Relaxed structures from a DFT study of the etch step *AlCl + *Cl → AlCl2(g) (the Al is an adatom, and takes Cl from the terrace) on Al(111) with 3.6 Cl per nm² on its terrace

They can include metastable forms and reference structures, such as a clean host or a free molecule. Learned potentials proposed many of the starting structures, and made any amorphous part.

A slab (Al65Cl5), relaxed in r2SCAN+rVV10 with the first 32 atoms held:
70
Lattice="11.281 0 0 -5.6405 9.7696 0 0 0 22.5" pbc="T T F"
Al 0 1.628 6
Al 2.82 1.628 6
Al 5.641 1.628 6
Al 8.461 1.628 6
Al -1.41 4.071 6
Al 1.41 4.071 6
Al 4.23 4.071 6
Al 7.051 4.071 6
Al -2.82 6.513 6
Al 0 6.513 6
Al 2.82 6.513 6
Al 5.641 6.513 6
Al -4.23 8.956 6
Al -1.41 8.956 6
Al 1.41 8.956 6
Al 4.23 8.956 6
Al 1.41 0.814 8.303
Al 4.23 0.814 8.303
Al 7.051 0.814 8.303
Al 9.871 0.814 8.303
Al 0 3.257 8.303
Al 2.82 3.257 8.303
Al 5.64 3.257 8.303
Al 8.461 3.257 8.303
Al -1.41 5.699 8.303
Al 1.41 5.699 8.303
Al 4.23 5.699 8.303
Al 7.051 5.699 8.303
Al -2.82 8.141 8.303
Al 0 8.141 8.303
Al 2.82 8.141 8.303
Al 5.641 8.141 8.303
Al 1.397 2.419 10.547
Al 4.208 2.462 10.55
Al 7.029 2.47 10.54
Al -1.383 7.349 10.54
Al -1.427 2.475 10.581
Al -0.027 4.853 10.571
Al 2.799 4.891 10.636
Al 8.458 4.87 10.599
Al 1.408 7.347 10.569
Al 7.044 7.313 10.576
Al 4.245 7.356 10.596
Al -0.002 9.749 10.64
Al 5.6 9.748 10.592
Al -2.806 9.757 10.569
Al 2.826 9.75 10.585
Al 5.641 4.92 10.678
Al -0.029 1.59 12.814
Al 5.607 1.712 12.804
Al 8.406 1.657 12.819
Al 1.33 3.936 12.839
Al 0.067 6.415 12.786
Al -2.695 6.564 12.768
Al 2.851 6.625 12.845
Al 2.821 1.567 12.865
Al 4.148 4.048 12.887
Al -4.2 8.937 12.855
Al 7.026 4.093 12.967
Al 5.661 6.566 13
Al -1.381 8.979 13.002
Al 1.414 8.996 12.963
Al -1.453 4.052 13.207
Al 4.243 8.994 13.274
Al 2.554 5.007 14.874
Cl 6.432 5.482 14.96
Cl 0.032 8.821 14.972
Cl -1.371 4.073 15.384
Cl 4.195 9.01 15.449
Cl 2.585 5.069 16.957

A slab (Al65Cl5), relaxed in r2SCAN+rVV10 with the first 32 atoms held:
70
Lattice="11.281 0 0 -5.6405 9.7696 0 0 0 22.5" pbc="T T F"
Al 0 1.628 6
Al 2.82 1.628 6
Al 5.641 1.628 6
Al 8.461 1.628 6
Al -1.41 4.071 6
Al 1.41 4.071 6
Al 4.23 4.071 6
Al 7.051 4.071 6
Al -2.82 6.513 6
Al 0 6.513 6
Al 2.82 6.513 6
Al 5.641 6.513 6
Al -4.23 8.956 6
Al -1.41 8.956 6
Al 1.41 8.956 6
Al 4.23 8.956 6
Al 1.41 0.814 8.303
Al 4.23 0.814 8.303
Al 7.051 0.814 8.303
Al 9.871 0.814 8.303
Al 0 3.257 8.303
Al 2.82 3.257 8.303
Al 5.64 3.257 8.303
Al 8.461 3.257 8.303
Al -1.41 5.699 8.303
Al 1.41 5.699 8.303
Al 4.23 5.699 8.303
Al 7.051 5.699 8.303
Al -2.82 8.141 8.303
Al 0 8.141 8.303
Al 2.82 8.141 8.303
Al 5.641 8.141 8.303
Al 2.818 0.035 10.549
Al -1.41 2.441 10.52
Al 5.644 0.034 10.562
Al 4.232 2.439 10.642
Al 7.014 2.432 10.596
Al 1.436 2.451 10.599
Al -2.818 4.91 10.557
Al -0.006 4.906 10.566
Al 2.818 4.878 10.641
Al 5.641 4.894 10.571
Al -4.212 7.329 10.553
Al -1.412 7.303 10.645
Al 1.395 7.312 10.553
Al 4.224 7.351 10.593
Al 2.846 9.747 10.563
Al 5.608 9.745 10.577
Al -0.017 1.605 12.799
Al 8.474 1.6 12.785
Al -1.434 4.001 12.761
Al 7.086 4.104 12.832
Al -4.223 8.948 12.814
Al 1.402 8.935 12.8
Al -1.409 9.04 12.785
Al 1.314 4.116 12.896
Al 4.288 4.102 12.908
Al 2.803 6.512 12.882
Al 5.674 6.534 12.857
Al -2.82 6.538 12.994
Al -0.017 6.549 13.005
Al 2.787 1.62 13.062
Al 5.671 1.651 13.191
Al 4.229 8.933 13.201
Cl -1.426 6.441 14.99
Al 2.787 3.888 15.071
Cl 6.063 1.624 15.344
Cl 4.206 9.02 15.373
Cl 2.541 1.726 15.564
Cl 2.851 5.091 16.783

A slab (Al65Cl5), relaxed in r2SCAN+rVV10 with the first 32 atoms held:
70
Lattice="11.281 0 0 -5.6405 9.7696 0 0 0 25" pbc="T T F"
Al 0 1.628 6
Al 2.82 1.628 6
Al 5.641 1.628 6
Al 8.461 1.628 6
Al -1.41 4.071 6
Al 1.41 4.071 6
Al 4.23 4.071 6
Al 7.051 4.071 6
Al -2.82 6.513 6
Al 0 6.513 6
Al 2.82 6.513 6
Al 5.641 6.513 6
Al -4.23 8.956 6
Al -1.41 8.956 6
Al 1.41 8.956 6
Al 4.23 8.956 6
Al 1.41 0.814 8.303
Al 4.23 0.814 8.303
Al 7.051 0.814 8.303
Al 9.871 0.814 8.303
Al 0 3.257 8.303
Al 2.82 3.257 8.303
Al 5.64 3.257 8.303
Al 8.461 3.257 8.303
Al -1.41 5.699 8.303
Al 1.41 5.699 8.303
Al 4.23 5.699 8.303
Al 7.051 5.699 8.303
Al -2.82 8.141 8.303
Al 0 8.141 8.303
Al 2.82 8.141 8.303
Al 5.641 8.141 8.303
Al 2.81 0.032 10.546
Al -1.391 2.429 10.527
Al -4.214 7.313 10.536
Al 5.64 0.046 10.565
Al 11.265 0.007 10.593
Al 4.239 2.442 10.61
Al 7.018 2.435 10.587
Al -2.817 4.903 10.556
Al 0.005 4.912 10.554
Al 2.821 4.902 10.645
Al 5.63 4.897 10.573
Al -1.407 7.298 10.641
Al 1.398 7.329 10.559
Al 4.235 7.366 10.605
Al 2.853 9.756 10.577
Al 1.425 2.423 10.655
Al 8.475 1.609 12.812
Al -1.41 4 12.753
Al 1.327 4.121 12.844
Al 7.075 4.076 12.835
Al -4.213 8.859 12.76
Al -1.427 9.032 12.771
Al 1.386 8.982 12.815
Al 0.001 1.614 12.934
Al 4.269 4.064 12.89
Al 5.674 6.493 12.863
Al 2.797 6.606 12.87
Al 2.83 1.651 13.005
Al -2.813 6.492 12.992
Al -0.02 6.56 13.012
Al 4.26 8.954 13.19
Al 5.664 1.644 13.252
Al 2.78 4.922 14.895
Cl 1.546 1.39 14.957
Cl -1.401 6.457 14.999
Cl 5.608 1.626 15.428
Cl 4.186 8.924 15.368
Cl 2.69 4.89 16.977

A slab (Al64Cl3), relaxed in r2SCAN+rVV10 with the first 32 atoms held:
67
Lattice="11.281 0 0 -5.6405 9.7696 0 0 0 25" pbc="T T F"
Al 0 1.628 6
Al 2.82 1.628 6
Al 5.641 1.628 6
Al 8.461 1.628 6
Al -1.41 4.071 6
Al 1.41 4.071 6
Al 4.23 4.071 6
Al 7.051 4.071 6
Al -2.82 6.513 6
Al 0 6.513 6
Al 2.82 6.513 6
Al 5.641 6.513 6
Al -4.23 8.956 6
Al -1.41 8.956 6
Al 1.41 8.956 6
Al 4.23 8.956 6
Al 1.41 0.814 8.303
Al 4.23 0.814 8.303
Al 7.051 0.814 8.303
Al 9.871 0.814 8.303
Al 0 3.257 8.303
Al 2.82 3.257 8.303
Al 5.64 3.257 8.303
Al 8.461 3.257 8.303
Al -1.41 5.699 8.303
Al 1.41 5.699 8.303
Al 4.23 5.699 8.303
Al 7.051 5.699 8.303
Al -2.82 8.141 8.303
Al 0 8.141 8.303
Al 2.82 8.141 8.303
Al 5.641 8.141 8.303
Al 2.818 0.004 10.549
Al 5.636 4.885 10.546
Al 5.642 0.03 10.595
Al -1.413 2.447 10.556
Al 1.413 2.443 10.568
Al 4.255 2.428 10.589
Al 7.024 2.425 10.595
Al -2.818 4.913 10.591
Al 0.003 4.883 10.553
Al 2.821 4.882 10.568
Al -4.205 7.313 10.577
Al -1.433 7.311 10.592
Al 1.404 7.328 10.556
Al 4.23 7.359 10.593
Al 2.844 9.755 10.577
Al 5.613 9.754 10.593
Al 0.006 1.641 12.846
Al 2.815 1.63 12.849
Al 8.48 1.63 12.826
Al -1.393 4.07 12.843
Al 4.226 4.074 12.845
Al 7.044 4.077 12.825
Al 0.011 6.5 12.844
Al 2.812 6.501 12.846
Al 5.643 6.502 12.823
Al 1.418 8.939 12.825
Al -4.218 8.96 12.825
Al -1.418 8.96 12.83
Al 1.411 4.07 12.869
Al 5.638 1.629 13.193
Al -2.817 6.512 13.196
Al 4.233 8.955 13.195
Cl 5.724 1.577 15.367
Cl -2.807 6.5 15.373
Cl 4.271 8.926 15.371

A slab (Al65Cl5), relaxed in r2SCAN+rVV10 with the first 32 atoms held:
70
Lattice="11.281 0 0 -5.6405 9.7696 0 0 0 22.5" pbc="T T F"
Al 0 1.628 6
Al 2.82 1.628 6
Al 5.641 1.628 6
Al 8.461 1.628 6
Al -1.41 4.071 6
Al 1.41 4.071 6
Al 4.23 4.071 6
Al 7.051 4.071 6
Al -2.82 6.513 6
Al 0 6.513 6
Al 2.82 6.513 6
Al 5.641 6.513 6
Al -4.23 8.956 6
Al -1.41 8.956 6
Al 1.41 8.956 6
Al 4.23 8.956 6
Al 1.41 0.814 8.303
Al 4.23 0.814 8.303
Al 7.051 0.814 8.303
Al 9.871 0.814 8.303
Al 0 3.257 8.303
Al 2.82 3.257 8.303
Al 5.64 3.257 8.303
Al 8.461 3.257 8.303
Al -1.41 5.699 8.303
Al 1.41 5.699 8.303
Al 4.23 5.699 8.303
Al 7.051 5.699 8.303
Al -2.82 8.141 8.303
Al 0 8.141 8.303
Al 2.82 8.141 8.303
Al 5.641 8.141 8.303
Al 2.81 0.032 10.546
Al -1.391 2.429 10.527
Al -4.214 7.312 10.536
Al 5.64 0.046 10.565
Al 11.265 0.007 10.593
Al 4.239 2.442 10.61
Al 7.018 2.435 10.587
Al -2.817 4.903 10.556
Al 0.005 4.912 10.554
Al 2.821 4.902 10.645
Al 5.63 4.897 10.573
Al -1.408 7.298 10.641
Al 1.398 7.329 10.559
Al 4.235 7.366 10.605
Al 2.853 9.756 10.577
Al 1.425 2.423 10.655
Al 8.475 1.609 12.812
Al -1.41 4 12.753
Al 1.327 4.121 12.844
Al 7.075 4.076 12.835
Al -4.213 8.859 12.76
Al -1.427 9.032 12.771
Al 1.385 8.982 12.815
Al 0.001 1.614 12.934
Al 4.269 4.064 12.889
Al 5.674 6.493 12.863
Al 2.797 6.606 12.87
Al 2.83 1.651 13.005
Al -2.813 6.492 12.992
Al -0.02 6.56 13.012
Al 4.26 8.954 13.19
Al 5.664 1.644 13.252
Al 2.78 4.921 14.895
Cl 1.546 1.39 14.957
Cl -1.402 6.457 14.999
Cl 5.608 1.626 15.428
Cl 4.186 8.924 15.368
Cl 2.691 4.89 16.977

A slab (Al64Cl3), relaxed in r2SCAN+rVV10 with the first 32 atoms held:
67
Lattice="11.281 0 0 -5.6405 9.7696 0 0 0 22.5" pbc="T T F"
Al 0 1.628 6
Al 2.82 1.628 6
Al 5.641 1.628 6
Al 8.461 1.628 6
Al -1.41 4.071 6
Al 1.41 4.071 6
Al 4.23 4.071 6
Al 7.051 4.071 6
Al -2.82 6.513 6
Al 0 6.513 6
Al 2.82 6.513 6
Al 5.641 6.513 6
Al -4.23 8.956 6
Al -1.41 8.956 6
Al 1.41 8.956 6
Al 4.23 8.956 6
Al 1.41 0.814 8.303
Al 4.23 0.814 8.303
Al 7.051 0.814 8.303
Al 9.871 0.814 8.303
Al 0 3.257 8.303
Al 2.82 3.257 8.303
Al 5.64 3.257 8.303
Al 8.461 3.257 8.303
Al -1.41 5.699 8.303
Al 1.41 5.699 8.303
Al 4.23 5.699 8.303
Al 7.051 5.699 8.303
Al -2.82 8.141 8.303
Al 0 8.141 8.303
Al 2.82 8.141 8.303
Al 5.641 8.141 8.303
Al 7.053 7.312 10.539
Al 2.809 0.021 10.571
Al 5.639 0.039 10.6
Al 11.262 0.011 10.605
Al -1.397 2.447 10.566
Al 4.243 2.423 10.594
Al 7.026 2.431 10.599
Al -2.817 4.879 10.571
Al -0.002 4.893 10.555
Al 2.821 4.89 10.551
Al 5.638 4.882 10.561
Al -1.412 7.332 10.573
Al 1.406 7.34 10.557
Al 4.236 7.366 10.595
Al 2.85 9.766 10.59
Al 1.417 2.419 10.65
Al 8.493 1.64 12.85
Al 1.405 4.146 12.813
Al 4.216 4.074 12.846
Al 2.818 6.525 12.838
Al 5.641 6.472 12.844
Al -4.233 8.845 12.772
Al -1.432 8.955 12.85
Al 1.415 8.958 12.834
Al -1.389 4.08 12.881
Al 7.059 4.07 12.853
Al -2.807 6.479 12.871
Al -0.011 6.531 12.874
Al 2.836 1.635 12.981
Al 0 1.659 12.968
Al 5.647 1.626 13.23
Al 4.25 8.951 13.204
Cl 1.526 1.521 14.949
Cl 5.632 1.653 15.412
Cl 4.237 8.905 15.385

A slab (Al64Cl3), relaxed in r2SCAN+rVV10 with the first 32 atoms held:
67
Lattice="11.281 0 0 -5.6405 9.7696 0 0 0 22.5" pbc="T T F"
Al 0 1.628 6
Al 2.82 1.628 6
Al 5.641 1.628 6
Al 8.461 1.628 6
Al -1.41 4.071 6
Al 1.41 4.071 6
Al 4.23 4.071 6
Al 7.051 4.071 6
Al -2.82 6.513 6
Al 0 6.513 6
Al 2.82 6.513 6
Al 5.641 6.513 6
Al -4.23 8.956 6
Al -1.41 8.956 6
Al 1.41 8.956 6
Al 4.23 8.956 6
Al 1.41 0.814 8.303
Al 4.23 0.814 8.303
Al 7.051 0.814 8.303
Al 9.871 0.814 8.303
Al 0 3.257 8.303
Al 2.82 3.257 8.303
Al 5.64 3.257 8.303
Al 8.461 3.257 8.303
Al -1.41 5.699 8.303
Al 1.41 5.699 8.303
Al 4.23 5.699 8.303
Al 7.051 5.699 8.303
Al -2.82 8.141 8.303
Al 0 8.141 8.303
Al 2.82 8.141 8.303
Al 5.641 8.141 8.303
Al 2.798 4.887 10.55
Al 5.64 0.03 10.572
Al 8.468 0.006 10.557
Al 4.251 2.444 10.584
Al -1.4 2.458 10.555
Al 1.417 2.468 10.562
Al 0 4.859 10.646
Al 5.662 4.876 10.574
Al 8.461 4.874 10.576
Al -4.222 7.348 10.614
Al -1.404 7.332 10.554
Al 1.409 7.334 10.555
Al 4.234 7.313 10.562
Al -5.608 9.734 10.552
Al -2.839 9.759 10.612
Al 7.029 2.465 10.658
Al 0.03 1.539 12.751
Al 8.531 1.608 12.821
Al 4.138 4.124 12.8
Al 0 6.583 12.816
Al 4.231 8.906 12.833
Al 2.828 1.656 12.863
Al -2.791 6.494 12.874
Al 2.779 6.53 12.868
Al 5.631 6.478 12.858
Al -1.392 8.981 12.875
Al 1.426 8.992 12.87
Al 5.649 1.63 13.011
Al -1.419 4.066 12.991
Al 1.393 4.092 12.996
Al 7.075 4.074 13.011
Al -4.208 8.919 13.221
Cl 6.216 2.888 15.011
Cl 0.026 3.952 14.994
Cl -4.222 8.912 15.408

A slab (Al64Cl3), relaxed in r2SCAN+rVV10 with the first 32 atoms held:
67
Lattice="11.281 0 0 -5.6405 9.7696 0 0 0 22.5" pbc="T T F"
Al 0 1.628 6
Al 2.82 1.628 6
Al 5.641 1.628 6
Al 8.461 1.628 6
Al -1.41 4.071 6
Al 1.41 4.071 6
Al 4.23 4.071 6
Al 7.051 4.071 6
Al -2.82 6.513 6
Al 0 6.513 6
Al 2.82 6.513 6
Al 5.641 6.513 6
Al -4.23 8.956 6
Al -1.41 8.956 6
Al 1.41 8.956 6
Al 4.23 8.956 6
Al 1.41 0.814 8.303
Al 4.23 0.814 8.303
Al 7.051 0.814 8.303
Al 9.871 0.814 8.303
Al 0 3.257 8.303
Al 2.82 3.257 8.303
Al 5.64 3.257 8.303
Al 8.461 3.257 8.303
Al -1.41 5.699 8.303
Al 1.41 5.699 8.303
Al 4.23 5.699 8.303
Al 7.051 5.699 8.303
Al -2.82 8.141 8.303
Al 0 8.141 8.303
Al 2.82 8.141 8.303
Al 5.641 8.141 8.303
Al 7.022 2.444 10.548
Al -2.818 9.764 10.533
Al 5.646 0.013 10.581
Al 11.242 0.006 10.647
Al -1.402 2.427 10.572
Al 1.395 2.431 10.559
Al 4.253 2.458 10.649
Al -2.8 4.915 10.567
Al 0.014 4.879 10.574
Al 2.832 4.874 10.578
Al 5.618 4.872 10.561
Al -4.203 7.299 10.575
Al -1.42 7.305 10.6
Al 1.415 7.328 10.591
Al 4.224 7.333 10.586
Al 2.828 9.761 10.583
Al 2.755 1.585 12.814
Al 8.367 1.677 12.786
Al -1.376 4.054 12.85
Al 7.099 4.138 12.751
Al -4.184 8.909 12.789
Al 1.421 4.04 12.892
Al 0.032 6.503 12.863
Al 2.831 6.508 12.916
Al 5.635 6.51 12.855
Al -1.392 8.972 12.852
Al 1.415 8.971 12.907
Al -0.013 1.624 12.997
Al 5.604 1.622 13.001
Al 4.208 4.08 12.995
Al 4.215 8.939 13.003
Al -2.779 6.519 13.236
Cl 10.506 0.451 14.998
Cl 5.028 2.919 14.995
Cl -2.815 6.484 15.421

A slab (Al64Cl3), relaxed in r2SCAN+rVV10 with the first 32 atoms held:
67
Lattice="11.281 0 0 -5.6405 9.7696 0 0 0 22.5" pbc="T T F"
Al 0 1.628 6
Al 2.82 1.628 6
Al 5.641 1.628 6
Al 8.461 1.628 6
Al -1.41 4.071 6
Al 1.41 4.071 6
Al 4.23 4.071 6
Al 7.051 4.071 6
Al -2.82 6.513 6
Al 0 6.513 6
Al 2.82 6.513 6
Al 5.641 6.513 6
Al -4.23 8.956 6
Al -1.41 8.956 6
Al 1.41 8.956 6
Al 4.23 8.956 6
Al 1.41 0.814 8.303
Al 4.23 0.814 8.303
Al 7.051 0.814 8.303
Al 9.871 0.814 8.303
Al 0 3.257 8.303
Al 2.82 3.257 8.303
Al 5.64 3.257 8.303
Al 8.461 3.257 8.303
Al -1.41 5.699 8.303
Al 1.41 5.699 8.303
Al 4.23 5.699 8.303
Al 7.051 5.699 8.303
Al -2.82 8.141 8.303
Al 0 8.141 8.303
Al 2.82 8.141 8.303
Al 5.641 8.141 8.303
Al 1.403 7.319 10.548
Al 1.398 2.433 10.563
Al 7.053 2.437 10.567
Al 9.864 2.435 10.586
Al 4.236 2.473 10.581
Al -0.02 4.879 10.572
Al 2.836 4.864 10.575
Al 5.61 4.884 10.605
Al 8.451 4.884 10.585
Al 4.252 7.346 10.632
Al 7.03 7.317 10.562
Al -1.418 7.358 10.6
Al -2.783 9.767 10.561
Al -0.025 9.754 10.599
Al 2.828 9.767 10.575
Al 5.622 9.759 10.574
Al 5.663 1.639 12.831
Al 2.827 1.653 12.818
Al 2.771 6.482 12.794
Al -4.157 8.996 12.757
Al -0.006 1.616 12.879
Al 8.474 1.62 12.902
Al 1.383 4.046 12.85
Al -1.422 4.06 12.892
Al 7.054 4.075 12.873
Al -2.839 6.514 12.858
Al -0.018 6.502 12.853
Al 1.429 8.936 12.851
Al 5.637 6.52 12.967
Al 4.215 8.973 13
Al 4.214 4.078 13.216
Al -1.378 8.959 13.218
Cl 5.033 7.855 14.961
Cl 4.251 4.075 15.397
Cl -1.474 8.996 15.396

A slab (Al64Cl3), relaxed in r2SCAN+rVV10 with the first 32 atoms held:
67
Lattice="11.281 0 0 -5.6405 9.7696 0 0 0 22.5" pbc="T T F"
Al 0 1.628 6
Al 2.82 1.628 6
Al 5.641 1.628 6
Al 8.461 1.628 6
Al -1.41 4.071 6
Al 1.41 4.071 6
Al 4.23 4.071 6
Al 7.051 4.071 6
Al -2.82 6.513 6
Al 0 6.513 6
Al 2.82 6.513 6
Al 5.641 6.513 6
Al -4.23 8.956 6
Al -1.41 8.956 6
Al 1.41 8.956 6
Al 4.23 8.956 6
Al 1.41 0.814 8.303
Al 4.23 0.814 8.303
Al 7.051 0.814 8.303
Al 9.871 0.814 8.303
Al 0 3.257 8.303
Al 2.82 3.257 8.303
Al 5.64 3.257 8.303
Al 8.461 3.257 8.303
Al -1.41 5.699 8.303
Al 1.41 5.699 8.303
Al 4.23 5.699 8.303
Al 7.051 5.699 8.303
Al -2.82 8.141 8.303
Al 0 8.141 8.303
Al 2.82 8.141 8.303
Al 5.641 8.141 8.303
Al 9.857 2.455 10.547
Al 2.796 0.009 10.638
Al 5.649 0.024 10.576
Al 1.427 2.432 10.573
Al 4.246 2.414 10.608
Al 7.018 2.431 10.594
Al -2.818 4.885 10.561
Al 0.003 4.879 10.578
Al 2.82 4.869 10.575
Al 5.643 4.91 10.585
Al -1.401 7.325 10.556
Al 1.421 7.318 10.571
Al 4.264 7.308 10.604
Al 7.027 7.325 10.598
Al -5.62 9.767 10.563
Al 2.828 9.765 10.561
Al 8.446 1.634 12.841
Al -0.081 1.687 12.778
Al 7.052 4.087 12.827
Al -2.803 6.528 12.847
Al -1.352 8.926 12.801
Al 4.249 8.973 12.846
Al -1.425 4.096 12.879
Al 1.396 4.059 12.885
Al 4.21 4.067 12.85
Al 0.016 6.494 12.879
Al 2.818 6.5 12.863
Al 1.443 8.949 12.85
Al 2.813 1.628 12.975
Al -4.233 8.951 12.976
Al 5.645 1.612 13.213
Al 5.641 6.513 13.233
Cl 1.973 0.435 14.953
Cl 5.644 1.674 15.395
Cl 5.688 6.554 15.414

A slab (Al64Cl3), relaxed in r2SCAN+rVV10 with the first 32 atoms held:
67
Lattice="11.281 0 0 -5.6405 9.7696 0 0 0 22.5" pbc="T T F"
Al 0 1.628 6
Al 2.82 1.628 6
Al 5.641 1.628 6
Al 8.461 1.628 6
Al -1.41 4.071 6
Al 1.41 4.071 6
Al 4.23 4.071 6
Al 7.051 4.071 6
Al -2.82 6.513 6
Al 0 6.513 6
Al 2.82 6.513 6
Al 5.641 6.513 6
Al -4.23 8.956 6
Al -1.41 8.956 6
Al 1.41 8.956 6
Al 4.23 8.956 6
Al 1.41 0.814 8.303
Al 4.23 0.814 8.303
Al 7.051 0.814 8.303
Al 9.871 0.814 8.303
Al 0 3.257 8.303
Al 2.82 3.257 8.303
Al 5.64 3.257 8.303
Al 8.461 3.257 8.303
Al -1.41 5.699 8.303
Al 1.41 5.699 8.303
Al 4.23 5.699 8.303
Al 7.051 5.699 8.303
Al -2.82 8.141 8.303
Al 0 8.141 8.303
Al 2.82 8.141 8.303
Al 5.641 8.141 8.303
Al 2.808 4.888 10.54
Al 2.822 9.759 10.542
Al 0.013 0.02 10.581
Al 5.642 0.01 10.573
Al -1.377 2.425 10.574
Al 1.391 2.425 10.598
Al 4.255 2.439 10.58
Al 7.022 2.452 10.646
Al -0.003 4.889 10.558
Al 5.658 4.894 10.606
Al 8.453 4.872 10.563
Al -1.408 7.326 10.578
Al 1.406 7.331 10.572
Al 4.261 7.302 10.595
Al 7.031 7.304 10.604
Al -2.803 9.763 10.57
Al 8.513 1.585 12.79
Al -1.417 4.062 12.848
Al 1.372 4.087 12.842
Al 4.14 4.124 12.776
Al 2.78 6.534 12.85
Al 4.236 8.944 12.821
Al -4.201 8.955 12.836
Al 2.843 1.63 12.851
Al -2.809 6.492 12.871
Al -0.013 6.52 12.875
Al -1.393 8.955 12.899
Al 1.409 8.965 12.872
Al 5.643 1.59 13.003
Al 7.076 4.059 12.967
Al 0.028 1.623 13.224
Al 5.632 6.497 13.195
Cl 6.196 2.82 14.956
Cl -0.044 1.614 15.402
Cl 5.641 6.569 15.376

A slab (Al65Cl5), relaxed in r2SCAN+rVV10 with the first 32 atoms held:
70
Lattice="11.281 0 0 -5.6405 9.7696 0 0 0 25" pbc="T T F"
Al 0 1.628 6
Al 2.82 1.628 6
Al 5.641 1.628 6
Al 8.461 1.628 6
Al -1.41 4.071 6
Al 1.41 4.071 6
Al 4.23 4.071 6
Al 7.051 4.071 6
Al -2.82 6.513 6
Al 0 6.513 6
Al 2.82 6.513 6
Al 5.641 6.513 6
Al -4.23 8.956 6
Al -1.41 8.956 6
Al 1.41 8.956 6
Al 4.23 8.956 6
Al 1.41 0.814 8.303
Al 4.23 0.814 8.303
Al 7.051 0.814 8.303
Al 9.871 0.814 8.303
Al 0 3.257 8.303
Al 2.82 3.257 8.303
Al 5.64 3.257 8.303
Al 8.461 3.257 8.303
Al -1.41 5.699 8.303
Al 1.41 5.699 8.303
Al 4.23 5.699 8.303
Al 7.051 5.699 8.303
Al -2.82 8.141 8.303
Al 0 8.141 8.303
Al 2.82 8.141 8.303
Al 5.641 8.141 8.303
Al 0.014 0.017 10.57
Al 5.657 0.041 10.566
Al 8.472 0.02 10.554
Al 4.254 2.416 10.595
Al 7.035 2.424 10.593
Al 1.392 2.456 10.59
Al -2.818 4.91 10.555
Al 0.011 4.886 10.565
Al 2.794 4.873 10.649
Al 5.624 4.88 10.56
Al -1.441 7.334 10.566
Al 1.408 7.332 10.573
Al 4.218 7.298 10.553
Al -2.852 9.757 10.568
Al 9.866 2.42 10.65
Al -4.221 7.344 10.658
Al 2.792 1.578 12.847
Al 7.065 4.084 12.845
Al -1.411 4.157 12.819
Al 5.589 6.45 12.825
Al -0.035 6.566 12.848
Al 4.248 8.868 12.778
Al -1.353 9.007 12.757
Al 1.448 9.004 12.829
Al 4.251 3.987 12.851
Al 2.752 6.558 12.92
Al -0.001 1.621 13.006
Al 8.477 1.641 12.976
Al -2.844 6.527 13.001
Al -4.269 8.95 13.011
Al 1.369 4.067 13.077
Al 5.672 1.63 13.268
Cl 9.854 1.568 14.991
Al 3.408 5.164 15.049
Cl -3.442 7.811 14.993
Cl 5.636 1.606 15.447
Cl 1.532 4.081 15.613
Cl 4.518 5.742 16.731

A slab (Al65Cl5), relaxed in r2SCAN+rVV10 with the first 32 atoms held:
70
Lattice="11.281 0 0 -5.6405 9.7696 0 0 0 25" pbc="T T F"
Al 0 1.628 6
Al 2.82 1.628 6
Al 5.641 1.628 6
Al 8.461 1.628 6
Al -1.41 4.071 6
Al 1.41 4.071 6
Al 4.23 4.071 6
Al 7.051 4.071 6
Al -2.82 6.513 6
Al 0 6.513 6
Al 2.82 6.513 6
Al 5.641 6.513 6
Al -4.23 8.956 6
Al -1.41 8.956 6
Al 1.41 8.956 6
Al 4.23 8.956 6
Al 1.41 0.814 8.303
Al 4.23 0.814 8.303
Al 7.051 0.814 8.303
Al 9.871 0.814 8.303
Al 0 3.257 8.303
Al 2.82 3.257 8.303
Al 5.64 3.257 8.303
Al 8.461 3.257 8.303
Al -1.41 5.699 8.303
Al 1.41 5.699 8.303
Al 4.23 5.699 8.303
Al 7.051 5.699 8.303
Al -2.82 8.141 8.303
Al 0 8.141 8.303
Al 2.82 8.141 8.303
Al 5.641 8.141 8.303
Al 8.477 0.023 10.53
Al -2.821 4.89 10.531
Al 0.006 0.028 10.569
Al 5.623 0.023 10.606
Al 4.25 2.419 10.604
Al 7.032 2.416 10.593
Al 9.874 2.421 10.642
Al 1.399 2.459 10.582
Al 0.019 4.902 10.551
Al 5.616 4.879 10.572
Al 1.392 7.331 10.582
Al 4.215 7.301 10.566
Al 7.029 7.325 10.556
Al -1.387 7.354 10.644
Al -2.824 9.759 10.573
Al 2.796 4.878 10.66
Al 7.063 4.062 12.836
Al -1.399 4.156 12.791
Al -2.888 6.499 12.793
Al 4.269 8.892 12.772
Al 1.5 9.047 12.768
Al 2.806 1.576 12.861
Al 4.258 4.009 12.866
Al 5.63 6.482 12.879
Al 2.769 6.58 12.911
Al -4.242 8.938 12.874
Al 0.022 1.632 12.986
Al 8.502 1.667 12.975
Al -0.011 6.533 12.982
Al -1.439 8.946 12.982
Al 1.388 4.073 13.076
Al 5.663 1.602 13.237
Cl 9.897 1.576 14.98
Cl -0.59 7.696 14.974
Al 3.396 5.206 15.059
Cl 5.688 1.673 15.42
Cl 1.528 4.104 15.616
Cl 4.483 5.785 16.756
